Relaxed point defects in Mg2SbBr4 (R-3m)

Each is one defect in a periodic cell, named by the atoms that it adds and removes. Nearby atoms may have rearranged, and its site needn't be the most stable one. Unless it was free, the lattice is the bulk crystal's, which may come from another functional.

One Sb vacancy (Br64Mg32Sb15, charge -1), loosely relaxed in r2SCAN+rVV10:
111
Lattice="1.943 -10.0963 0 9.7151 3.3654 0 -1.943 -5.609 30.3381" pbc="T T T"
Br 3.885 -8.974 1.631
Br 1.942 -5.608 1.63
Br 5.828 -5.609 1.63
Br 9.714 -5.608 1.631
Br 3.885 -2.243 1.63
Br 7.771 -2.243 1.631
Br 5.828 1.123 1.63
Br 9.714 1.123 1.631
Mg 1.943 -10.096 3.117
Mg 3.886 -6.73 3.117
Mg 7.772 -6.731 3.116
Mg 1.942 -3.365 3.116
Mg 5.829 -3.365 3.116
Mg 9.715 -3.365 3.116
Mg 3.885 0 3.116
Mg 7.771 0.001 3.117
Br 1.943 -7.852 4.579
Br 5.829 -7.852 4.579
Br 9.714 -7.853 4.579
Br 3.886 -4.486 4.578
Br 7.772 -4.487 4.578
Br 1.943 -1.122 4.579
Br 5.828 -1.122 4.578
Br 9.715 -1.121 4.579
Br 3.882 -8.977 7.837
Br 7.766 -8.982 7.831
Br 1.952 -5.602 7.824
Br 5.828 -5.607 7.827
Br 9.721 -5.613 7.827
Br -0.002 -2.238 7.835
Br 3.885 -2.244 7.839
Br 7.767 -2.243 7.821
Mg 5.825 -10.099 9.345
Mg 3.887 -6.73 9.333
Mg 7.77 -6.736 9.325
Mg 1.94 -3.363 9.341
Mg 5.833 -3.366 9.333
Mg 9.722 -3.361 9.317
Mg 7.771 -0.003 9.332
Mg 1.939 -10.095 9.35
Br 5.826 -7.852 10.767
Br 9.698 -7.861 10.776
Br 1.945 -7.837 10.775
Br -0.002 -4.493 10.756
Br 3.892 -4.486 10.786
Br 7.789 -4.49 10.753
Br 1.938 -1.123 10.781
Br 5.832 -1.128 10.788
Sb 6.063 -5.609 14.198
Sb 1.743 -12.196 14.271
Sb 7.893 -2.37 14.272
Sb 0.634 -9.342 14.439
Sb 3.602 -8.958 14.385
Sb 1.894 -5.369 14.427
Sb 3.786 -2.171 14.408
Sb 7.464 -9.064 14.471
Sb 4.052 -6.614 15.87
Sb 5.855 -3.395 15.924
Sb 7.723 -0.112 15.914
Sb 0.143 -6.915 16.009
Sb 8.006 -6.744 15.998
Sb 1.743 -3.122 16.117
Sb 5.498 -10.102 16.219
Br 7.763 -11.221 19.548
Br 1.957 -7.863 19.535
Br 9.727 -7.858 19.536
Br 3.88 -4.479 19.545
Br 7.77 -4.486 19.547
Br 3.862 -11.212 19.595
Br 5.827 -7.852 19.557
Br -0.003 -4.487 19.558
Mg 1.932 -12.347 21.015
Mg 0.002 -8.975 20.979
Mg 3.885 -8.966 21.012
Mg 7.772 -8.974 20.984
Mg 1.942 -5.611 20.983
Mg 5.829 -5.606 20.983
Mg 3.883 -2.246 21.003
Mg 7.77 -2.247 20.986
Br 1.931 -10.09 22.505
Br 5.833 -10.094 22.502
Br 9.706 -10.101 22.497
Br 0.003 -6.734 22.487
Br 3.886 -6.723 22.494
Br 7.774 -6.731 22.486
Br 1.942 -3.374 22.505
Br 5.83 -3.367 22.494
Br 0 -11.218 25.757
Br 3.886 -11.218 25.757
Br 7.773 -11.219 25.758
Br 1.944 -7.852 25.757
Br 5.83 -7.852 25.757
Br 0 -4.487 25.757
Br 3.887 -4.487 25.757
Br 7.773 -4.487 25.756
Mg 1.943 -12.34 27.221
Mg 5.83 -12.34 27.221
Mg 0.001 -8.974 27.221
Mg 3.887 -8.974 27.221
Mg 7.773 -8.974 27.221
Mg 1.944 -5.609 27.221
Mg 5.83 -5.609 27.221
Mg 7.773 -2.244 27.221
Br 0.001 -13.462 28.705
Br 3.887 -13.462 28.705
Br 1.944 -10.096 28.705
Br 5.83 -10.096 28.705
Br 0.001 -6.731 28.705
Br 3.887 -6.731 28.705
Br 7.773 -6.731 28.705
Br 5.831 -3.366 28.705

One Br vacancy (Br63Mg32Sb16, charge +1), loosely relaxed in r2SCAN+rVV10:
111
Lattice="1.943 -10.0963 0 9.7151 3.3654 0 -1.943 -5.609 30.3381" pbc="T T T"
Br 3.884 -8.975 1.646
Br 1.943 -5.614 1.639
Br 5.826 -5.608 1.641
Br 9.713 -5.607 1.643
Br 3.889 -2.242 1.639
Br 7.771 -2.243 1.646
Br 5.825 1.121 1.643
Br 9.713 1.122 1.641
Mg 1.941 -10.096 3.093
Mg 3.885 -6.731 3.094
Mg 7.766 -6.728 3.089
Mg 1.948 -3.369 3.079
Mg 5.827 -3.366 3.094
Mg 9.714 -3.368 3.093
Mg 3.887 0.001 3.093
Mg 7.77 0.001 3.093
Br 1.941 -7.85 4.606
Br 5.826 -7.848 4.603
Br 9.707 -7.849 4.591
Br 3.885 -4.487 4.601
Br 7.766 -4.489 4.603
Br 1.947 -1.134 4.592
Br 5.825 -1.123 4.605
Br 9.728 -1.121 4.592
Br -0.122 -2.17 7.748
Br 3.885 -9.126 7.771
Br 7.904 -2.165 7.771
Br 7.717 -8.969 7.872
Br 9.684 -5.561 7.871
Br 2.057 -5.561 7.98
Br 5.759 -5.567 7.986
Br 3.902 -2.362 7.982
Mg 3.902 -7.018 9.174
Mg 1.701 -3.225 9.161
Mg 6.087 -3.233 9.174
Mg 1.882 -10.089 9.318
Mg 7.738 0.052 9.317
Mg 5.835 -10.133 9.358
Mg 7.771 -6.728 9.359
Mg 9.754 -3.349 9.355
Br 1.998 -7.85 10.785
Br 5.777 -7.865 10.794
Br 9.696 -7.84 10.806
Br 0.02 -4.431 10.768
Br 7.76 -4.433 10.793
Br 1.904 -1.165 10.767
Br 5.856 -1.166 10.784
Sb 3.875 -8.985 14.334
Sb 7.771 -8.983 14.327
Sb 1.945 -5.597 14.332
Sb 5.811 -5.599 14.306
Sb 9.719 -5.608 14.324
Sb 3.875 -2.258 14.322
Sb 7.775 -2.233 14.33
Sb 1.939 -12.34 14.353
Sb 1.935 -10.089 16.041
Sb 5.836 -10.101 16.015
Sb 0.008 -6.732 16.014
Sb 3.893 -6.728 16.015
Sb 7.767 -6.728 15.997
Sb 1.952 -3.369 16.04
Sb 5.833 -3.379 16.012
Sb 7.764 0.005 16.04
Br 3.886 -11.218 19.532
Br 7.771 -11.219 19.532
Br 1.944 -7.851 19.532
Br 5.829 -7.853 19.53
Br 9.714 -7.852 19.531
Br 0 -4.487 19.532
Br 3.886 -4.487 19.532
Br 7.772 -4.487 19.53
Mg 1.942 -12.34 21.02
Mg 0 -8.974 21.02
Mg 3.886 -8.974 21.02
Mg 7.772 -8.975 21.02
Mg 1.944 -5.609 21.021
Mg 5.83 -5.61 21.019
Mg 3.886 -2.244 21.021
Mg 7.772 -2.244 21.02
Br 1.943 -10.096 22.479
Br 5.829 -10.096 22.479
Br 9.715 -10.097 22.479
Br 0 -6.731 22.479
Br 3.887 -6.731 22.479
Br 7.772 -6.731 22.478
Br 1.943 -3.365 22.479
Br 5.83 -3.366 22.479
Br 0.001 -11.218 25.756
Br 3.887 -11.218 25.756
Br 7.773 -11.218 25.757
Br 1.944 -7.853 25.756
Br 5.83 -7.853 25.756
Br 0.001 -4.487 25.756
Br 3.887 -4.487 25.757
Br 7.773 -4.487 25.756
Mg 1.944 -12.34 27.227
Mg 5.83 -12.34 27.227
Mg 0.001 -8.975 27.227
Mg 3.887 -8.975 27.227
Mg 7.773 -8.975 27.227
Mg 1.944 -5.609 27.227
Mg 5.83 -5.609 27.227
Mg 7.773 -2.244 27.227
Br 0.001 -13.462 28.712
Br 3.887 -13.462 28.712
Br 1.944 -10.097 28.712
Br 5.83 -10.096 28.713
Br 0.001 -6.731 28.712
Br 3.888 -6.731 28.712
Br 7.773 -6.731 28.712
Br 5.83 -3.366 28.712

One Br vacancy (Br63Mg32Sb16, charge -1), relaxed in r2SCAN+rVV10:
111
Lattice="1.943 -10.0963 0 9.7151 3.3654 0 -1.943 -5.609 30.3381" pbc="T T T"
Br 3.885 -8.971 1.646
Br 9.713 -5.608 1.649
Br 7.769 -2.243 1.646
Br 5.828 1.125 1.649
Br 9.712 1.125 1.647
Br 1.942 -5.606 1.654
Br 5.827 -5.606 1.655
Br 3.884 -2.243 1.654
Mg 1.943 -10.095 3.155
Mg 3.885 -6.731 3.161
Mg 7.772 -6.73 3.159
Mg 1.938 -3.362 3.164
Mg 5.83 -3.363 3.161
Mg 9.714 -3.362 3.157
Mg 3.883 0.001 3.158
Mg 7.772 0.001 3.154
Br 1.942 -7.855 4.6
Br 5.829 -7.857 4.603
Br 9.714 -7.852 4.604
Br 3.885 -4.486 4.606
Br 7.778 -4.484 4.603
Br 1.937 -1.117 4.603
Br 5.832 -1.118 4.601
Br 9.708 -1.118 4.602
Br 1.869 -5.636 7.786
Br 5.881 -5.637 7.783
Br 3.877 -2.162 7.786
Br 7.79 -8.968 7.852
Br 3.882 -8.928 7.883
Br 9.721 -5.624 7.854
Br 0.031 -2.258 7.891
Br 7.732 -2.259 7.883
Mg 1.997 -10.108 9.3
Mg 5.799 -10.067 9.291
Mg 7.76 -6.721 9.307
Mg 9.678 -3.349 9.292
Mg 7.812 -0.036 9.3
Mg 3.869 -6.291 9.538
Mg 2.295 -3.566 9.526
Mg 5.445 -3.564 9.535
Br 9.726 -7.857 10.795
Br 1.922 -7.823 10.792
Br 5.826 -7.807 10.801
Br 0.027 -4.508 10.823
Br 7.731 -4.503 10.8
Br 1.977 -1.133 10.823
Br 5.794 -1.114 10.792
Sb 3.867 -8.993 14.238
Sb 7.772 -8.983 14.242
Sb 1.942 -5.609 14.235
Sb 5.817 -5.62 14.223
Sb 9.71 -5.621 14.248
Sb 3.873 -2.27 14.224
Sb 7.762 -2.241 14.244
Sb 1.927 -12.35 14.273
Sb 5.819 -10.119 15.929
Sb -0.003 -6.731 15.94
Sb 3.884 -6.742 15.942
Sb 7.755 -6.736 15.948
Sb 5.818 -3.383 15.938
Sb 1.937 -10.098 15.972
Sb 1.948 -3.379 15.958
Sb 7.754 -0.018 15.974
Br 3.889 -11.218 19.537
Br 7.774 -11.218 19.536
Br 5.832 -7.853 19.535
Br 9.718 -7.851 19.536
Br 1.946 -7.85 19.536
Br 0.004 -4.486 19.537
Br 3.89 -4.487 19.537
Br 7.776 -4.486 19.535
Mg 1.947 -12.338 20.999
Mg 0.004 -8.972 20.997
Mg 3.89 -8.973 20.998
Mg 7.775 -8.974 20.998
Mg 1.947 -5.608 20.999
Mg 5.833 -5.608 20.996
Mg 3.89 -2.243 20.999
Mg 7.776 -2.242 20.997
Br 1.947 -10.094 22.486
Br 5.833 -10.095 22.487
Br 9.719 -10.095 22.486
Br 0.004 -6.729 22.487
Br 3.891 -6.73 22.486
Br 7.776 -6.729 22.485
Br 1.947 -3.364 22.487
Br 5.834 -3.364 22.486
Br 0.003 -11.216 25.752
Br 3.889 -11.216 25.752
Br 7.775 -11.216 25.752
Br 1.946 -7.85 25.752
Br 5.832 -7.85 25.752
Br 0.003 -4.485 25.752
Br 3.889 -4.485 25.752
Br 7.775 -4.485 25.752
Mg 1.946 -12.338 27.238
Mg 5.832 -12.338 27.237
Mg 0.003 -8.973 27.238
Mg 3.889 -8.973 27.238
Mg 7.775 -8.972 27.237
Mg 1.946 -5.607 27.238
Mg 5.832 -5.607 27.238
Mg 7.775 -2.242 27.237
Br 0.003 -13.46 28.705
Br 3.889 -13.46 28.704
Br 1.946 -10.095 28.705
Br 5.832 -10.095 28.704
Br 0.003 -6.729 28.704
Br 3.889 -6.729 28.705
Br 7.775 -6.729 28.704
Br 5.832 -3.364 28.704

One interstitial Mg atom (Br64Mg33Sb16, charge +2), loosely relaxed in r2SCAN+rVV10:
113
Lattice="1.943 -10.0963 0 9.7151 3.3654 0 -1.943 -5.609 30.3381" pbc="T T T"
Br 3.826 -8.983 1.573
Br 5.836 -5.677 1.583
Br 2.013 -5.549 1.645
Br 3.853 -2.224 1.567
Br 7.834 -2.215 1.583
Br 5.813 1.03 1.645
Br 9.693 1.177 1.574
Br 9.646 -5.571 1.676
Mg 5.842 -3.374 2.762
Mg 3.895 -6.809 3.026
Mg 7.752 -6.831 3.037
Mg 1.883 -3.281 3.009
Mg 9.792 -3.299 3.035
Mg 3.781 0.011 3.007
Mg 7.845 0.032 3.027
Mg 1.898 -10.071 3.072
Br 5.813 -7.882 4.556
Br 9.685 -7.867 4.567
Br 1.941 -7.818 4.567
Br 3.972 -4.433 4.588
Br 7.684 -4.437 4.604
Br 5.825 -1.223 4.588
Br 1.93 -1.114 4.556
Br 9.734 -1.094 4.555
Mg 5.825 -3.36 6.21
Br 3.908 -8.952 7.829
Br 7.779 -8.937 7.841
Br 1.917 -5.631 7.842
Br 9.721 -5.608 7.841
Br 5.823 -5.499 7.81
Br -0.005 -2.27 7.83
Br 3.966 -2.287 7.796
Br 7.677 -2.289 7.808
Mg 1.98 -10.115 9.329
Mg 5.84 -9.984 9.365
Mg 3.803 -6.757 9.376
Mg 7.871 -6.734 9.392
Mg 1.855 -3.428 9.368
Mg 9.77 -3.444 9.394
Mg 7.756 0.088 9.374
Mg 5.809 -3.351 9.65
Br 2.006 -1.156 10.717
Br 1.957 -7.904 10.826
Br 9.769 -7.836 10.825
Br 5.839 -7.747 10.751
Br -0.084 -4.543 10.753
Br 3.812 -4.51 10.814
Br 7.8 -4.501 10.831
Br 5.813 -1.042 10.812
Sb 1.95 -12.348 14.331
Sb 3.894 -8.982 14.329
Sb 7.77 -8.965 14.34
Sb 1.935 -5.614 14.344
Sb 5.83 -5.598 14.358
Sb 9.714 -5.607 14.357
Sb 7.766 -2.253 14.354
Sb 3.892 -2.25 14.355
Sb 1.953 -10.102 16.033
Sb 5.835 -10.092 16.036
Sb 3.881 -6.738 16.03
Sb 7.772 -6.731 16.05
Sb 1.943 -3.368 16.038
Sb 7.774 0.008 16.028
Sb 0.002 -6.723 16.05
Sb 5.828 -3.359 16.065
Br 3.886 -11.218 19.533
Br 7.772 -11.217 19.532
Br 1.942 -7.853 19.533
Br 5.828 -7.852 19.533
Br 9.715 -7.852 19.532
Br -0.001 -4.487 19.533
Br 3.885 -4.488 19.532
Br 7.772 -4.487 19.533
Mg 1.943 -12.34 21.014
Mg 0 -8.975 21.014
Mg 3.886 -8.975 21.014
Mg 7.772 -8.974 21.014
Mg 1.942 -5.61 21.014
Mg 5.828 -5.609 21.014
Mg 3.886 -2.244 21.014
Mg 7.772 -2.243 21.014
Br 1.943 -10.097 22.485
Br 5.829 -10.096 22.484
Br 9.715 -10.096 22.485
Br 0 -6.731 22.485
Br 3.886 -6.731 22.485
Br 7.772 -6.731 22.485
Br 1.943 -3.366 22.484
Br 5.829 -3.365 22.484
Br 0.001 -11.218 25.772
Br 3.886 -11.221 25.772
Br 7.771 -11.216 25.773
Br 1.944 -7.853 25.768
Br 5.832 -7.85 25.772
Br -0.003 -4.486 25.772
Br 3.888 -4.487 25.772
Br 7.77 -4.484 25.772
Mg 1.942 -12.341 27.215
Mg 5.829 -12.34 27.214
Mg 0.001 -8.973 27.208
Mg 3.888 -8.975 27.207
Mg 7.773 -8.972 27.214
Mg 1.944 -5.609 27.208
Mg 5.831 -5.606 27.215
Mg 7.768 -2.24 27.216
Br -0.004 -13.457 28.737
Br 3.888 -13.467 28.731
Br 1.948 -10.095 28.729
Br 5.828 -10.094 28.732
Br 0.001 -6.73 28.723
Br 3.888 -6.734 28.729
Br 7.778 -6.728 28.731
Br 5.825 -3.362 28.737

One interstitial Mg atom (Br64Mg33Sb16, charge +1, atomic moments summing to 0.4 μB), relaxed in r2SCAN+rVV10:
113
Lattice="1.943 -10.0963 0 9.7151 3.3654 0 -1.943 -5.609 30.3381" pbc="T T T"
Br 3.848 -8.98 1.467
Br 1.952 -5.589 1.468
Br 5.824 -5.639 1.462
Br 9.712 -5.606 1.493
Br 3.855 -2.224 1.459
Br 7.796 -2.223 1.461
Br 5.817 1.106 1.468
Br 9.701 1.159 1.466
Mg 5.826 -3.363 2.754
Mg 3.871 -6.776 2.914
Mg 7.776 -6.784 2.912
Mg 1.887 -3.329 2.911
Mg 9.764 -3.34 2.912
Mg 3.828 0.032 2.911
Mg 7.804 0.037 2.914
Mg 1.919 -10.082 2.981
Br 5.818 -7.846 4.434
Br 3.865 -4.483 4.386
Br 7.778 -4.49 4.389
Br 1.941 -1.119 4.445
Br 5.816 -1.105 4.385
Br 9.705 -1.113 4.434
Br 9.698 -7.858 4.455
Br 1.939 -7.834 4.455
Mg 5.823 -3.361 6.237
Br 3.896 -8.959 7.985
Br 7.772 -8.969 8.006
Br 1.94 -5.61 8.006
Br 9.705 -5.602 7.994
Br -0.007 -2.258 7.985
Br 5.83 -5.604 8.057
Br 3.881 -2.239 8.053
Br 7.769 -2.245 8.057
Mg 1.957 -10.103 9.456
Mg 5.817 -10.03 9.53
Mg 3.84 -6.759 9.527
Mg 7.823 -6.752 9.531
Mg 1.882 -3.385 9.529
Mg 9.76 -3.397 9.531
Mg 7.774 0.056 9.527
Mg 5.821 -3.359 9.718
Br 1.94 -1.118 10.938
Br 1.946 -7.885 10.969
Br 5.83 -7.821 10.966
Br 9.746 -7.837 10.97
Br -0.025 -4.502 10.965
Br 3.845 -4.503 10.982
Br 7.798 -4.5 10.985
Br 5.823 -1.075 10.982
Sb 1.95 -12.339 14.391
Sb 3.894 -8.973 14.393
Sb 7.779 -8.964 14.407
Sb 1.943 -5.612 14.402
Sb 5.838 -5.601 14.422
Sb 9.714 -5.605 14.416
Sb 3.897 -2.244 14.403
Sb 7.773 -2.247 14.417
Sb 1.958 -10.099 16.104
Sb 5.835 -10.096 16.106
Sb 0.009 -6.728 16.12
Sb 3.884 -6.735 16.11
Sb 7.78 -6.732 16.126
Sb 1.95 -3.364 16.103
Sb 5.829 -3.358 16.13
Sb 7.783 0.008 16.111
Br 3.889 -11.222 19.532
Br 7.775 -11.22 19.533
Br 1.945 -7.857 19.533
Br 5.831 -7.856 19.533
Br 9.718 -7.855 19.533
Br 0.002 -4.49 19.533
Br 3.887 -4.491 19.532
Br 7.774 -4.49 19.534
Mg 1.946 -12.343 21.006
Mg 0.003 -8.978 21.007
Mg 3.888 -8.979 21.006
Mg 7.774 -8.977 21.006
Mg 1.945 -5.613 21.006
Mg 5.831 -5.612 21.006
Mg 3.888 -2.247 21.005
Mg 7.774 -2.246 21.006
Br 1.946 -10.1 22.477
Br 5.831 -10.099 22.477
Br 9.717 -10.099 22.477
Br 0.002 -6.734 22.477
Br 3.888 -6.734 22.477
Br 7.774 -6.734 22.477
Br 1.946 -3.369 22.477
Br 5.831 -3.368 22.476
Br -0.002 -11.217 25.69
Br 3.884 -11.218 25.691
Br 7.768 -11.216 25.691
Br 1.941 -7.852 25.688
Br 5.828 -7.851 25.691
Br -0.004 -4.485 25.689
Br 3.884 -4.486 25.69
Br 7.769 -4.485 25.689
Mg 1.94 -12.339 27.145
Mg 5.826 -12.339 27.146
Mg -0.002 -8.972 27.143
Mg 3.884 -8.974 27.143
Mg 7.77 -8.972 27.146
Mg 1.94 -5.608 27.143
Mg 5.827 -5.607 27.145
Mg 7.768 -2.241 27.145
Br -0.003 -13.459 28.635
Br 3.883 -13.464 28.634
Br 1.943 -10.094 28.633
Br 5.827 -10.095 28.636
Br -0.002 -6.73 28.632
Br 3.884 -6.731 28.633
Br 7.772 -6.727 28.634
Br 5.826 -3.364 28.635

One interstitial Sb atom (Br64Mg32Sb17, charge +1), loosely relaxed in r2SCAN+rVV10:
113
Lattice="1.943 -10.0963 0 9.7151 3.3654 0 -1.943 -5.609 30.3381" pbc="T T T"
Br 3.885 -8.983 1.598
Br 1.94 -5.618 1.597
Br 5.827 -5.618 1.598
Br 9.712 -5.618 1.597
Br 3.884 -2.253 1.598
Br 7.769 -2.252 1.597
Br 5.827 1.114 1.599
Br 9.713 1.113 1.598
Mg 1.943 -10.108 3.059
Mg 3.886 -6.742 3.06
Mg 7.772 -6.741 3.061
Mg 1.942 -3.378 3.06
Mg 5.829 -3.377 3.06
Mg 9.714 -3.377 3.06
Mg 3.886 -0.012 3.06
Mg 7.772 -0.011 3.061
Br 1.945 -7.868 4.54
Br 5.832 -7.868 4.543
Br 9.719 -7.866 4.543
Br 3.888 -4.503 4.543
Br 7.775 -4.501 4.543
Br 1.947 -1.139 4.541
Br 5.832 -1.138 4.543
Br 9.716 -1.137 4.543
Br 3.935 -9.079 7.659
Br 7.862 -9.076 7.675
Br 1.992 -5.708 7.669
Br 5.904 -5.696 7.684
Br 9.774 -5.682 7.689
Br 7.842 -2.351 7.718
Br 0.071 -2.34 7.684
Br 3.973 -2.35 7.686
Mg 2.01 -10.18 9.125
Mg 3.933 -6.831 9.094
Mg 7.848 -6.829 9.117
Mg 2.012 -3.475 9.12
Mg 3.966 -0.114 9.09
Mg 7.86 -0.093 9.145
Mg 5.906 -3.47 9.163
Mg 9.781 -3.464 9.167
Br 5.876 -7.989 10.568
Br 2.014 -7.942 10.646
Br 9.805 -7.93 10.629
Br 3.947 -4.603 10.616
Br 2.027 -1.227 10.624
Br 0.091 -4.587 10.651
Br 7.825 -4.619 10.686
Br 5.922 -1.199 10.659
Sb 7.566 -8.167 13.789
Sb 5.129 -6.573 13.822
Sb 4.106 -2.493 13.776
Sb 3.166 -9.696 13.942
Sb -0.045 -2.284 13.942
Sb 8.008 -2.439 14.002
Sb 1.978 -5.63 14.824
Sb 0.328 -8.715 14.946
Sb 6.14 -10.162 15.283
Sb 5.961 -4.136 15.309
Sb 2.157 -2.975 15.73
Sb 6.899 -1.094 16.184
Sb 8.251 -7.119 16.287
Sb -0.254 -6.35 16.44
Sb 0.84 -12.242 16.543
Sb 4.108 -6.724 16.454
Sb 2.698 -9.32 16.627
Br 3.833 -11.107 19.726
Br 7.716 -11.068 19.722
Br 5.787 -7.765 19.71
Br 1.864 -7.699 19.722
Br 7.712 -4.372 19.682
Br -0.051 -4.344 19.716
Br 3.822 -4.35 19.682
Br 9.66 -7.704 19.786
Mg 3.843 -8.862 21.221
Mg 1.895 -5.464 21.218
Mg 5.769 -5.488 21.174
Mg 3.834 -2.129 21.211
Mg 7.713 -2.124 21.198
Mg 1.901 -12.213 21.255
Mg 7.709 -8.855 21.265
Mg -0.076 -8.833 21.252
Br 3.839 -6.605 22.642
Br 5.778 -3.253 22.643
Br 1.901 -9.956 22.68
Br 5.771 -9.993 22.685
Br 9.665 -9.99 22.679
Br -0.064 -6.596 22.663
Br 7.692 -6.594 22.679
Br 1.901 -3.249 22.682
Br -0.041 -11.156 25.813
Br 3.843 -11.156 25.816
Br 7.731 -11.158 25.814
Br 1.902 -7.788 25.814
Br 5.786 -7.791 25.814
Br -0.041 -4.425 25.816
Br 3.846 -4.426 25.813
Br 7.731 -4.424 25.814
Mg 1.903 -12.281 27.298
Mg 5.789 -12.282 27.297
Mg -0.04 -8.915 27.296
Mg 3.846 -8.915 27.298
Mg 7.731 -8.916 27.296
Mg 5.79 -5.55 27.297
Mg 1.904 -5.55 27.298
Mg 7.732 -2.185 27.298
Br -0.039 -13.405 28.759
Br 3.848 -13.406 28.76
Br 1.904 -10.04 28.759
Br 5.791 -10.041 28.759
Br -0.038 -6.675 28.76
Br 3.848 -6.675 28.76
Br 7.734 -6.675 28.758
Br 5.791 -3.31 28.76

One interstitial Sb atom (Br64Mg32Sb17, charge -1), loosely relaxed in r2SCAN+rVV10:
113
Lattice="1.943 -10.0963 0 9.7151 3.3654 0 -1.943 -5.609 30.3381" pbc="T T T"
Br 3.902 -8.986 1.494
Br 1.959 -5.621 1.5
Br 5.845 -5.621 1.493
Br 9.739 -5.619 1.496
Br 3.904 -2.262 1.497
Br 7.793 -2.255 1.502
Br 5.852 1.106 1.495
Br 9.734 1.106 1.502
Mg 1.964 -10.108 2.995
Mg 3.907 -6.745 2.992
Mg 7.794 -6.745 2.986
Mg 1.962 -3.381 3
Mg 5.847 -3.381 2.995
Mg 9.735 -3.377 3
Mg 3.907 -0.015 2.986
Mg 7.794 -0.015 3.002
Br 1.968 -7.861 4.443
Br 5.856 -7.869 4.429
Br 9.736 -7.863 4.438
Br 3.904 -4.507 4.444
Br 7.791 -4.506 4.436
Br 1.967 -1.131 4.435
Br 5.847 -1.138 4.438
Br 9.739 -1.137 4.452
Br 3.962 -8.969 7.536
Br 5.863 -5.674 7.535
Br 9.766 -5.611 7.524
Br 3.916 -2.282 7.527
Br 7.765 -2.319 7.533
Br 0.065 -2.196 7.532
Br 7.867 -9.027 7.582
Br 1.966 -5.62 7.742
Mg 2.027 -10.113 9.021
Mg 5.908 -10.1 8.998
Mg 7.818 -6.793 8.997
Mg 5.888 -3.427 9.023
Mg 3.945 -6.762 9.118
Mg 9.623 -3.507 9.124
Mg 2.021 -3.211 9.124
Mg 8.063 -0.165 9.252
Br 9.764 -7.773 10.437
Br 5.787 -1.201 10.438
Br 5.919 -7.901 10.538
Br 2.088 -8.008 10.551
Br 7.748 -4.641 10.559
Br 4.096 -4.532 10.553
Br 2.067 -1.02 10.559
Sb 0.484 -4.765 10.842
Br 8.389 -0.351 12.313
Sb 3.871 -9.105 14.441
Sb 1.914 -5.59 14.376
Sb 5.935 -5.524 14.441
Sb 7.83 -8.999 14.481
Sb 9.822 -5.634 14.6
Sb 3.973 -2.315 14.59
Sb 2.016 -12.228 14.736
Sb 7.718 -2.356 14.739
Sb 3.934 -6.754 16.006
Sb 5.857 -10.093 16.175
Sb 7.781 -6.749 16.179
Sb 0.145 -6.733 16.273
Sb 2.023 -3.483 16.262
Sb 7.771 0.007 16.274
Sb 2.045 -9.951 16.423
Sb 5.76 -3.514 16.42
Br 3.893 -11.228 19.687
Br 7.765 -11.228 19.68
Br 1.951 -7.835 19.712
Br 5.825 -7.85 19.673
Br 9.721 -7.841 19.68
Br 0 -4.487 19.695
Br 3.875 -4.501 19.711
Br 7.784 -4.486 19.687
Mg 1.942 -12.34 21.14
Mg 0.006 -8.97 21.149
Mg 3.891 -8.971 21.142
Mg 7.771 -8.974 21.121
Mg 5.829 -5.615 21.141
Mg 3.886 -2.251 21.149
Mg 7.772 -2.241 21.14
Mg 1.945 -5.609 21.173
Br 1.948 -10.1 22.63
Br 5.834 -10.093 22.624
Br 9.709 -10.093 22.624
Br -0.006 -6.728 22.644
Br 7.772 -6.737 22.623
Br 1.938 -3.362 22.645
Br 5.834 -3.368 22.63
Br 3.901 -6.739 22.652
Br 0.003 -11.22 25.752
Br 3.89 -11.219 25.753
Br 7.775 -11.221 25.752
Br 1.946 -7.855 25.753
Br 5.833 -7.855 25.754
Br 0.002 -4.489 25.753
Br 3.89 -4.489 25.754
Br 7.775 -4.49 25.753
Mg 1.947 -12.342 27.226
Mg 5.833 -12.342 27.227
Mg 0.004 -8.977 27.227
Mg 3.89 -8.977 27.227
Mg 7.776 -8.977 27.227
Mg 1.946 -5.611 27.227
Mg 5.833 -5.612 27.228
Mg 7.776 -2.246 27.227
Br 0.005 -13.465 28.693
Br 3.891 -13.465 28.693
Br 1.948 -10.1 28.694
Br 5.835 -10.1 28.695
Br 0.005 -6.734 28.694
Br 3.891 -6.735 28.694
Br 7.778 -6.734 28.694
Br 5.835 -3.368 28.694
